Relaxed crystal structures

Hg2CdTe2S (Cmc21), relaxed in SCAN:
{"group": "Cmc2_1", "cell": {"a": 13.291, "b": 7.685, "c": 7.305}, "sites": [["Hg", "8b", 0.1619, 0.1818, 0], ["Cd", "4a", 0, 0.362, 0.4573], ["Te", "8b", 0.1601, 0.167, 0.6157], ["S", "4a", 0, 0.3421, 0.1107]]}
